Relaxed surfaces of Sc3As2 (Pnma)

Miller indices refer to the conventional cell with roughly a = 10.4 Å, b = 3.8 Å, c = 10.4 Å. A slab's termination, or an adsorbate's site, needn't be the most stable one. Unless it was free, the lattice is the bulk crystal's, which may come from another functional.

A (013) slab (32 As and 48 Sc atoms, net moment 19.5 μB), relaxed in r2SCAN:
80
Lattice="10.4187 0 0 0 15.4355 0 0 0 23.7942" pbc="T T F"
As 0.042 0.034 7.395
As 5.167 7.751 7.395
As 8.648 4.901 7.459
As 6.98 12.619 7.459
Sc 9.957 2.608 7.913
Sc 3.845 5.483 7.921
Sc 7.848 7.436 7.851
Sc 5.671 10.326 7.913
Sc 1.364 13.201 7.921
Sc 7.78 15.153 7.851
Sc 6.771 3.085 8.243
Sc 8.857 10.802 8.243
As 5.217 0.896 8.372
As 10.411 8.614 8.372
Sc 2.391 0.703 8.536
Sc 2.818 8.421 8.536
Sc 0.479 5.913 8.57
Sc 4.731 13.631 8.57
As 1.979 3.575 8.674
As 3.231 11.293 8.674
As 5.406 4.791 9.949
As 10.222 12.509 9.949
As 8.529 2.184 10.145
As 7.099 9.901 10.145
Sc 5.69 7.52 10.232
Sc 9.938 15.238 10.232
Sc 3.953 2.554 10.346
Sc 8.112 4.994 10.293
Sc 1.257 10.272 10.346
Sc 7.517 12.712 10.293
Sc 6.561 0.273 10.724
Sc 9.067 7.99 10.724
Sc 2.919 5.624 10.922
Sc 2.29 13.341 10.922
Sc 0.535 3.08 11.094
Sc 4.675 10.798 11.094
As 0.172 5.795 11.236
As 5.037 13.513 11.236
As 1.97 0.728 11.26
As 3.24 8.446 11.26
As 7.179 6.99 12.534
As 8.449 14.708 12.534
As 5.381 1.923 12.558
As 10.247 9.64 12.558
Sc 5.744 4.638 12.7
Sc 9.884 12.355 12.7
Sc 8.128 2.094 12.873
Sc 7.5 9.812 12.873
Sc 1.352 7.445 13.071
Sc 3.858 15.163 13.071
Sc 9.162 5.164 13.448
Sc 6.466 12.881 13.448
Sc 2.902 2.724 13.501
Sc 2.307 10.442 13.501
Sc 0.48 0.198 13.562
As 3.32 5.534 13.649
Sc 4.729 7.915 13.562
As 1.889 13.252 13.649
As 0.196 2.926 13.845
As 5.013 10.644 13.845
As 7.188 4.143 15.121
As 8.44 11.861 15.121
Sc 5.688 1.805 15.225
Sc 9.94 9.523 15.225
Sc 7.601 7.015 15.258
Sc 8.027 14.733 15.258
As 0.007 6.822 15.422
As 5.202 14.54 15.422
Sc 1.562 4.633 15.551
Sc 3.647 12.351 15.551
Sc 2.639 0.282 15.944
Sc 9.054 2.235 15.873
Sc 4.748 5.11 15.881
Sc 2.571 8 15.944
Sc 6.574 9.953 15.873
Sc 0.462 12.827 15.881
As 3.439 2.816 16.335
As 1.77 10.534 16.335
As 5.251 7.684 16.399
As 10.377 15.402 16.399

A (013) slab with Sc2 beyond the crystal's formula (32 As and 50 Sc atoms, net moment 19.5 μB), relaxed in r2SCAN:
82
Lattice="10.4187 0 0 0 15.4355 0 0 0 27.386" pbc="T T F"
Sc 6.46 -0.001 7.86
As 5.205 2.015 9.116
As 0.021 9.785 9.185
As 8.63 14.715 9.203
As 6.991 6.941 9.252
Sc 7.939 1.944 9.75
Sc 5.695 4.635 9.677
Sc 1.362 7.515 9.721
Sc 7.756 9.49 9.657
Sc 9.911 12.356 9.698
Sc 3.895 15.08 9.683
Sc 6.591 12.868 9.919
Sc 8.904 5.155 10.038
As 0.07 2.96 10.206
As 5.174 10.625 10.193
Sc 2.863 2.733 10.32
Sc 2.359 10.463 10.331
Sc 0.487 0.238 10.37
As 3.246 5.589 10.44
Sc 4.726 7.926 10.362
As 1.936 13.301 10.478
As 10.249 6.832 11.764
As 5.385 14.506 11.811
As 7.122 4.173 11.894
As 8.487 11.951 11.904
Sc 5.685 1.8 12.023
Sc 9.919 9.567 12.019
Sc 7.533 7.015 12.084
Sc 8.105 14.753 12.053
Sc 1.287 4.586 12.154
Sc 3.916 12.284 12.185
Sc 9.09 2.297 12.545
Sc 6.553 10.007 12.525
Sc 2.3 7.65 12.734
Sc 2.911 15.344 12.741
Sc 4.688 5.086 12.85
Sc 0.513 12.82 12.878
As 0.155 0.085 13.026
As 3.253 2.731 13.045
As 5.04 7.811 13.022
As 1.952 10.455 13.056
As 7.165 1.318 14.341
As 8.466 9.03 14.33
As 10.263 3.965 14.36
As 5.379 11.674 14.364
Sc 9.906 6.665 14.508
Sc 5.73 14.399 14.536
Sc 7.507 4.141 14.645
Sc 8.119 11.835 14.652
Sc 1.328 1.753 14.841
Sc 3.866 9.478 14.861
Sc 6.503 7.201 15.201
Sc 9.132 14.899 15.232
Sc 2.314 4.733 15.333
Sc 2.886 12.47 15.302
Sc 4.734 2.249 15.363
Sc 0.5 9.918 15.367
As 1.932 7.534 15.482
As 3.297 15.312 15.492
As 5.033 4.979 15.575
As 0.17 12.653 15.622
As 8.483 6.184 16.908
As 7.173 13.896 16.946
Sc 9.932 3.812 17.016
Sc 5.693 11.559 17.024
Sc 7.556 1.317 17.066
Sc 8.059 9.022 17.055
As 10.349 1.09 17.181
As 5.244 8.86 17.193
Sc 1.515 14.33 17.348
Sc 3.828 6.617 17.467
Sc 2.48 2.106 17.636
Sc 6.524 4.405 17.703
Sc 0.508 7.129 17.688
Sc 2.662 9.995 17.729
Sc 9.056 11.97 17.665
Sc 4.723 14.85 17.709
As 3.428 12.544 18.134
As 1.788 4.77 18.183
As 10.398 9.7 18.201
As 5.213 2.035 18.27
Sc 3.959 4.051 19.526

A (013) slab with Sc3 beyond the crystal's formula (38 As and 60 Sc atoms, net moment 22.8 μB), relaxed in r2SCAN:
98
Lattice="10.4187 0 0 0 15.4355 0 0 0 26.3521" pbc="T T F"
As 0.037 0.034 7.405
As 8.629 4.927 7.441
As 6.967 12.583 7.463
Sc 9.946 2.618 7.894
Sc 7.871 7.454 7.933
Sc 5.685 10.283 7.948
Sc 1.351 13.194 7.94
Sc 7.778 15.14 7.858
Sc 3.842 5.484 7.959
Sc 6.711 3.106 8.189
Sc 8.851 10.772 8.245
As 5.215 0.882 8.369
As 0.006 8.607 8.4
Sc 2.392 0.697 8.545
Sc 0.497 5.915 8.531
Sc 4.718 13.609 8.547
Sc 2.855 8.373 8.602
As 3.216 11.26 8.625
As 1.988 3.57 8.654
As 5.41 4.816 9.966
As 10.226 12.507 9.974
As 8.509 2.184 10.111
As 7.114 9.874 10.155
Sc 9.938 15.242 10.241
Sc 8.104 4.993 10.259
Sc 5.662 7.527 10.304
Sc 1.262 10.274 10.349
Sc 7.53 12.695 10.273
Sc 3.951 2.564 10.355
Sc 6.571 0.267 10.717
Sc 9.067 7.984 10.75
Sc 2.92 5.616 10.944
Sc 2.285 13.337 10.962
Sc 0.532 3.08 11.06
Sc 4.671 10.796 11.057
As 0.16 5.786 11.193
As 5.048 13.505 11.198
As 1.962 0.725 11.273
As 3.239 8.459 11.321
As 5.381 1.936 12.566
As 7.154 7.032 12.596
As 10.258 9.657 12.58
As 8.478 14.747 12.582
Sc 5.705 4.672 12.739
Sc 9.92 12.383 12.76
Sc 8.107 2.106 12.858
Sc 7.522 9.82 12.882
Sc 1.325 7.442 13.013
Sc 3.878 15.165 13.004
Sc 9.093 5.147 13.339
Sc 6.541 12.86 13.348
Sc 2.897 2.769 13.47
Sc 2.312 10.483 13.495
Sc 0.499 0.206 13.592
Sc 4.714 7.917 13.613
As 0.161 2.932 13.772
As 3.265 5.557 13.757
As 5.037 10.653 13.786
As 1.94 13.278 13.77
As 7.179 4.13 15.031
As 8.456 11.864 15.079
As 10.259 6.803 15.159
As 5.371 14.52 15.154
Sc 5.748 1.793 15.296
Sc 9.886 9.509 15.292
Sc 7.498 6.973 15.408
Sc 8.133 14.688 15.39
Sc 1.352 4.605 15.602
Sc 3.848 12.322 15.635
Sc 9.157 2.315 16.003
Sc 4.757 5.062 16.049
Sc 6.468 10.025 15.997
Sc 2.314 7.596 16.093
Sc 0.481 12.782 16.111
Sc 2.889 15.33 16.079
As 3.304 2.715 16.197
As 1.91 10.405 16.241
As 0.193 0.082 16.378
As 5.008 7.773 16.386
As 7.203 1.329 17.727
As 8.43 9.019 17.698
Sc 7.564 4.216 17.75
Sc 9.922 6.674 17.822
Sc 8.027 11.892 17.807
Sc 5.7 14.416 17.805
As 10.413 3.982 17.952
As 5.204 11.708 17.983
Sc 1.567 1.817 18.107
Sc 3.707 9.483 18.163
Sc 4.734 2.306 18.404
Sc 2.547 5.135 18.419
Sc 6.577 7.105 18.393
Sc 9.068 14.83 18.412
Sc 0.473 9.971 18.458
Sc 2.641 12.884 18.494
As 3.452 0.006 18.89
As 1.789 7.662 18.911
As 10.381 12.555 18.948

A (013) slab with As2Sc beyond the crystal's formula (40 As and 58 Sc atoms, net moment 15.8 μB), relaxed in r2SCAN:
98
Lattice="10.4187 0 0 0 15.4355 0 0 0 26.3521" pbc="T T F"
As 10.408 0.084 7.393
As 8.796 4.986 7.421
As 5.202 7.745 7.41
As 6.989 12.607 7.461
Sc 7.903 7.441 7.811
Sc 5.682 10.315 7.915
Sc 1.321 13.227 7.936
Sc 7.712 15.12 7.894
Sc 9.971 2.687 7.952
Sc 3.984 5.445 7.959
Sc 8.873 10.804 8.261
As 5.187 0.845 8.412
As 0.015 8.631 8.406
Sc 2.394 0.707 8.536
Sc 0.57 5.947 8.535
Sc 2.856 8.436 8.531
As 3.215 11.283 8.648
Sc 4.707 13.614 8.552
As 2.045 3.579 8.662
As 10.231 12.513 9.989
As 8.576 2.157 10.13
As 5.354 4.876 10.091
Sc 8.056 4.851 10.07
As 7.102 9.924 10.159
Sc 9.947 15.257 10.233
Sc 4.052 2.566 10.311
Sc 5.716 7.545 10.255
Sc 7.538 12.709 10.293
Sc 1.258 10.275 10.376
Sc 6.575 0.272 10.706
Sc 9.033 7.974 10.728
Sc 2.892 5.633 10.954
Sc 2.287 13.333 10.958
Sc 0.575 3.078 11.066
Sc 4.654 10.802 11.072
As 0.107 5.776 11.169
As 5.055 13.502 11.203
As 1.994 0.732 11.268
As 3.241 8.435 11.262
As 5.39 1.942 12.568
As 7.133 7.079 12.634
As 10.246 9.638 12.581
As 8.484 14.741 12.582
Sc 8.124 2.098 12.842
Sc 5.749 4.67 12.762
Sc 9.911 12.376 12.771
Sc 7.513 9.838 12.877
Sc 1.336 7.429 13.023
Sc 3.886 15.158 12.999
Sc 9.083 5.16 13.329
Sc 6.533 12.866 13.353
Sc 2.906 2.751 13.475
Sc 2.295 10.491 13.51
Sc 0.508 0.213 13.581
Sc 4.669 7.919 13.59
As 3.285 5.51 13.719
As 0.173 2.951 13.771
As 5.029 10.647 13.784
As 1.935 13.284 13.77
As 7.177 4.154 15.09
As 8.425 11.857 15.084
As 5.364 14.523 15.149
As 10.312 6.813 15.183
Sc 5.765 1.787 15.281
Sc 9.844 9.511 15.287
Sc 7.527 6.956 15.398
Sc 8.132 14.691 15.394
Sc 1.386 4.615 15.624
Sc 3.844 12.317 15.647
Sc 9.161 2.314 15.976
Sc 6.367 10.023 16.041
Sc 4.702 5.044 16.097
Sc 0.472 12.768 16.119
Sc 2.881 15.316 16.059
As 3.317 2.665 16.193
As 1.842 10.432 16.222
Sc 2.363 7.738 16.283
As 5.065 7.713 16.262
As 0.188 0.076 16.363
As 7.204 1.306 17.704
As 8.374 9.01 17.69
Sc 7.563 4.153 17.821
Sc 9.849 6.642 17.817
Sc 8.025 11.882 17.817
Sc 5.712 14.411 17.801
As 10.404 3.959 17.946
As 5.232 11.744 17.94
Sc 1.546 1.785 18.091
Sc 4.736 2.274 18.437
Sc 6.435 7.144 18.393
Sc 0.448 9.902 18.4
Sc 9.097 14.797 18.416
Sc 2.516 5.148 18.541
Sc 2.706 12.904 18.458
As 5.217 4.844 18.942
As 1.622 7.604 18.931
As 3.429 15.417 18.891
As 0.01 12.506 18.959

A (013) slab with Sc3 beyond the crystal's formula (38 As and 60 Sc atoms, net moment 23 μB), relaxed in r2SCAN:
98
Lattice="10.4187 0 0 0 15.4355 0 0 0 26.3521" pbc="T T F"
As 0.109 0.041 7.397
As 5.165 7.713 7.399
As 6.983 12.572 7.392
As 8.568 4.825 7.486
Sc 7.836 7.392 7.839
Sc 7.927 15.024 7.824
Sc 5.674 10.29 7.883
Sc 1.431 13.221 7.945
Sc 9.941 2.591 7.954
Sc 3.908 5.414 7.958
Sc 8.873 10.783 8.226
Sc 6.681 2.892 8.305
As 10.409 8.579 8.356
Sc 0.461 5.861 8.534
Sc 2.813 8.381 8.531
Sc 4.766 13.624 8.543
Sc 2.363 0.699 8.614
As 3.247 11.278 8.635
As 2.005 3.538 8.674
As 10.235 12.515 9.936
As 5.401 4.783 10.032
As 7.1 9.893 10.12
As 8.522 2.167 10.178
Sc 5.685 7.51 10.238
Sc 8.083 4.958 10.263
Sc 1.262 10.275 10.336
Sc 7.531 12.705 10.263
Sc 9.977 15.24 10.268
Sc 3.934 2.589 10.448
Sc 6.555 0.313 10.684
Sc 9.052 7.979 10.705
Sc 2.911 5.6 10.96
Sc 4.671 10.81 11.037
Sc 2.3 13.342 10.951
Sc 0.542 3.078 11.079
As 0.145 5.785 11.195
As 5.062 13.526 11.185
As 1.966 0.735 11.313
As 3.242 8.439 11.256
As 10.251 9.654 12.549
As 5.384 1.934 12.612
As 7.153 7.031 12.582
As 8.472 14.736 12.565
Sc 9.928 12.388 12.731
Sc 5.719 4.668 12.788
Sc 7.525 9.823 12.846
Sc 8.108 2.072 12.901
Sc 1.331 7.451 12.997
Sc 3.886 15.161 13.01
Sc 6.533 12.863 13.342
Sc 9.088 5.138 13.355
Sc 2.894 2.766 13.506
Sc 2.311 10.517 13.451
Sc 0.491 0.201 13.621
Sc 4.699 7.921 13.564
As 5.035 10.655 13.74
As 0.167 2.935 13.803
As 3.265 5.558 13.77
As 1.946 13.288 13.787
As 8.453 11.854 15.039
As 7.177 4.15 15.096
As 10.273 6.804 15.158
As 5.356 14.499 15.167
Sc 5.748 1.779 15.315
Sc 9.876 9.511 15.273
Sc 7.507 6.989 15.392
Sc 8.119 14.683 15.402
Sc 1.367 4.61 15.647
Sc 3.864 12.277 15.668
Sc 6.485 10 15.904
Sc 9.157 2.314 16.016
Sc 4.733 5.079 16.114
Sc 2.336 7.631 16.089
Sc 0.441 12.784 16.084
Sc 2.888 15.319 16.089
As 3.318 2.696 16.232
As 1.897 10.422 16.174
As 5.018 7.806 16.32
As 0.184 0.074 16.416
As 7.172 1.311 17.717
As 8.414 9.051 17.678
Sc 8.056 11.89 17.738
Sc 7.606 4.208 17.821
Sc 9.958 6.728 17.818
Sc 5.653 14.401 17.809
As 0.01 4.01 17.996
Sc 3.737 9.697 18.048
Sc 1.546 1.806 18.126
Sc 6.511 7.175 18.394
Sc 0.478 9.998 18.398
Sc 8.988 14.803 18.407
Sc 4.745 2.299 18.469
Sc 2.582 5.197 18.513
Sc 2.491 13.001 18.528
As 1.851 7.764 18.866
As 3.436 0.017 18.96
As 5.254 4.876 18.953
As 10.31 12.548 18.955

A (013) slab with As2Sc beyond the crystal's formula (40 As and 58 Sc atoms, net moment 20.7 μB), relaxed in r2SCAN:
98
Lattice="10.4187 0 0 0 15.4355 0 0 0 26.3521" pbc="T T F"
As 0.028 0.056 7.41
As 8.595 4.911 7.465
As 5.23 7.834 7.466
As 7.04 12.673 7.459
Sc 7.85 7.478 7.825
Sc 9.926 2.629 7.924
Sc 5.735 10.389 7.923
Sc 1.344 13.23 7.937
Sc 7.769 15.23 7.885
Sc 6.639 3.179 8.222
Sc 8.919 10.81 8.238
As 5.178 0.936 8.387
As 0.047 8.588 8.363
Sc 2.913 8.501 8.456
Sc 4.745 13.66 8.542
Sc 2.355 0.753 8.574
Sc 0.409 5.854 8.587
As 3.233 11.325 8.644
As 1.902 3.559 8.751
As 5.372 4.825 9.996
As 10.245 12.519 9.986
As 8.464 2.171 10.114
Sc 5.739 7.532 10.208
As 7.146 9.938 10.157
Sc 8.056 4.971 10.298
Sc 1.287 10.278 10.34
Sc 7.541 12.738 10.266
Sc 9.935 15.252 10.252
Sc 3.95 2.587 10.38
Sc 6.549 0.28 10.74
Sc 9.063 7.993 10.713
Sc 2.884 5.545 10.85
Sc 2.3 13.335 10.959
Sc 0.485 3.068 11.091
Sc 4.675 10.818 11.05
As 0.121 5.783 11.224
As 3.28 8.388 11.176
As 5.055 13.516 11.194
As 1.959 0.729 11.3
As 10.278 9.646 12.546
As 5.363 1.945 12.602
As 7.141 7.053 12.616
As 8.472 14.742 12.576
Sc 5.72 4.658 12.748
Sc 9.937 12.383 12.758
Sc 8.093 2.095 12.883
Sc 7.547 9.831 12.864
Sc 1.369 7.425 12.966
Sc 3.875 15.158 13.015
Sc 6.544 12.866 13.337
Sc 9.05 5.164 13.386
Sc 2.872 2.758 13.488
Sc 2.325 10.494 13.47
Sc 0.482 0.206 13.594
Sc 4.698 7.931 13.604
As 3.277 5.536 13.736
As 0.14 2.943 13.806
As 5.056 10.644 13.75
As 1.947 13.283 13.777
As 10.298 6.806 15.128
As 8.46 11.861 15.052
As 7.139 4.201 15.176
As 5.364 14.508 15.158
Sc 5.744 1.771 15.302
Sc 9.934 9.521 15.261
Sc 8.119 14.69 15.393
Sc 7.534 7.044 15.503
Sc 1.356 4.596 15.639
Sc 3.87 12.309 15.612
Sc 9.132 2.311 16.012
Sc 6.469 10.002 15.972
Sc 4.68 5.057 16.144
Sc 2.362 7.618 16.054
Sc 0.483 12.772 16.1
Sc 2.877 15.287 16.086
As 3.273 2.651 16.196
As 1.955 10.418 16.238
As 0.174 0.07 16.366
As 5.047 7.765 16.357
As 8.517 9.03 17.601
As 7.186 1.264 17.708
Sc 10.01 6.735 17.765
Sc 8.064 11.836 17.779
Sc 5.674 14.365 17.81
Sc 7.506 4.088 17.896
As 10.372 4.001 17.989
As 5.241 11.653 17.965
Sc 1.5 1.779 18.114
Sc 3.78 9.41 18.13
Sc 4.683 2.201 18.429
Sc 0.493 9.96 18.428
Sc 9.075 14.794 18.415
Sc 2.568 5.111 18.527
Sc 2.65 12.794 18.467
As 5.189 4.755 18.886
As 1.824 7.678 18.888
As 10.39 12.533 18.942
As 3.378 15.351 18.893
